Relaxed point defects in SrLaGa4 (P6/mmm)

Each is one defect in a periodic cell, named by the atoms that it adds and removes. Nearby atoms may have rearranged, and its site needn't be the most stable one. Unless it was free, the lattice is the bulk crystal's, which may come from another functional.

One interstitial S atom (Ga48La12SSr12), relaxed in r2SCAN with the lattice free:
73
Lattice="0 0 9.2333 12.9954 7.5029 0 -12.9954 7.5029 0" pbc="T T T"
Ga -2.183 1.271 2.347
Ga -8.654 5.005 2.347
Ga -0.009 5.037 2.347
Ga 4.344 5.037 2.347
Ga -6.478 8.774 2.347
Ga -0.006 12.508 2.347
Ga -4.335 2.519 2.41
Ga -4.326 5.019 2.351
Ga 8.661 5.019 2.351
Ga -2.166 6.277 2.41
Ga 6.501 6.277 2.41
Ga -2.164 8.773 2.379
Ga 2.167 8.777 2.351
Ga 6.499 8.773 2.379
Ga -4.325 10.022 2.41
Ga -0.002 10.02 2.41
Ga 4.337 10.02 2.41
Ga 2.167 1.27 2.486
Ga -6.475 6.26 2.465
Ga 2.167 6.296 2.465
Ga 10.81 6.26 2.465
Ga -0.05 2.55 2.645
Ga 4.385 2.55 2.645
Ga 2.167 13.715 2.645
La -6.495 3.759 4.577
La -2.244 3.817 4.577
La 2.167 3.835 4.577
La 6.579 3.817 4.577
La -8.606 7.49 4.577
La -4.32 7.527 4.577
La -0.008 7.529 4.577
La 4.343 7.529 4.577
La 8.655 7.527 4.577
La 12.941 7.49 4.577
La 2.167 11.181 4.577
La -2.166 11.262 4.577
Ga -0.05 2.55 6.508
Ga 4.385 2.55 6.508
Ga 2.167 13.715 6.508
Ga 2.167 1.27 6.667
Ga -4.335 2.519 6.743
Ga -6.475 6.26 6.688
Ga -2.166 6.277 6.743
Ga 2.167 6.296 6.688
Ga 6.501 6.277 6.743
Ga 10.81 6.26 6.688
Ga -4.325 10.022 6.743
Ga -0.002 10.02 6.743
Ga 4.337 10.02 6.743
Ga -2.183 1.271 6.806
Ga -8.654 5.005 6.806
Ga -4.326 5.019 6.803
Ga -0.009 5.037 6.806
Ga 4.344 5.037 6.806
Ga 8.661 5.019 6.803
Ga -6.478 8.774 6.806
Ga -2.164 8.773 6.774
Ga 2.167 8.777 6.803
Ga 6.499 8.773 6.774
Ga -0.006 12.508 6.806
S 2.167 1.27 9.193
Sr -6.487 3.754 9.193
Sr -2.159 3.768 9.193
Sr 6.494 3.768 9.193
Sr 2.167 4.021 9.193
Sr -8.445 7.397 9.193
Sr 12.78 7.397 9.193
Sr -4.311 7.522 9.193
Sr -0.008 7.539 9.193
Sr 4.343 7.539 9.193
Sr 8.646 7.522 9.193
Sr -2.174 11.257 9.193
Sr 2.167 11.28 9.193
